Relaxed structures from a DFT study of one Ir atom on free-standing graphene with a single C vacancy, at 2% biaxial tension

They can include metastable forms and reference structures, such as a clean host or a free molecule. Learned potentials proposed many of the starting structures, and made any amorphous part.

A slab (C71Ir, net moment 3 μB), relaxed in r2SCAN+rVV10:
72
Lattice="15.0231 0 0 -7.5115 13.0104 0 0 0 14" pbc="T T F"
C 5.028 0.001 6.338
C 7.51 0.002 6.309
C 9.991 0.001 6.338
C 5.015 1.446 6.348
C 7.51 1.446 6.316
C 10.005 1.446 6.347
C 6.26 2.171 6.325
C 8.759 2.171 6.325
C 3.759 3.622 6.348
C 6.26 3.616 6.324
C 8.76 3.616 6.324
C 11.261 3.622 6.347
C 5.008 4.339 6.325
C 7.509 4.338 6.321
C 10.011 4.339 6.325
C -2.517 4.357 6.338
C 2.513 4.357 6.339
C -2.509 5.793 6.311
C -0.002 5.797 6.317
C 2.505 5.793 6.312
C 5.006 5.783 6.317
C 7.51 5.781 6.324
C 10.014 5.783 6.316
C -1.255 6.513 6.306
C 1.251 6.513 6.306
C 3.754 6.506 6.31
C 6.258 6.503 6.325
C 8.761 6.503 6.325
C 11.265 6.506 6.309
C -3.75 7.944 6.311
C 3.747 7.944 6.312
C 6.254 7.943 6.348
C 8.766 7.944 6.348
C -1.251 7.953 6.298
C 1.248 7.953 6.299
C -4.998 8.655 6.338
C -2.5 8.67 6.305
C -0.002 8.674 6.297
C 2.496 8.67 6.306
C 4.994 8.655 6.339
C -2.494 10.113 6.317
C -0.002 10.117 6.298
C 2.49 10.113 6.318
C -1.247 10.84 6.305
C 1.243 10.84 6.306
C -1.243 12.286 6.311
C 1.24 12.286 6.311
C 3.758 2.172 6.387
C 11.261 2.172 6.386
C -1.266 3.653 6.387
C 1.263 3.653 6.388
C -0.002 4.362 6.364
C 7.51 8.669 6.387
C -4.982 10.09 6.387
C 4.979 10.09 6.388
C -3.737 10.831 6.363
C 3.733 10.831 6.364
C -3.718 12.28 6.387
C 3.715 12.28 6.387
C 2.519 1.456 6.498
C 12.5 1.456 6.497
C -1.275 2.227 6.528
C 1.271 2.227 6.529
C 7.51 10.1 6.498
C -6.222 10.796 6.529
C 6.218 10.796 6.529
C -4.949 13.001 6.529
C 4.946 13.001 6.528
C -0.002 1.624 6.748
C -6.107 12.199 6.75
C 6.104 12.199 6.748
Ir 15.021 0.001 7.703
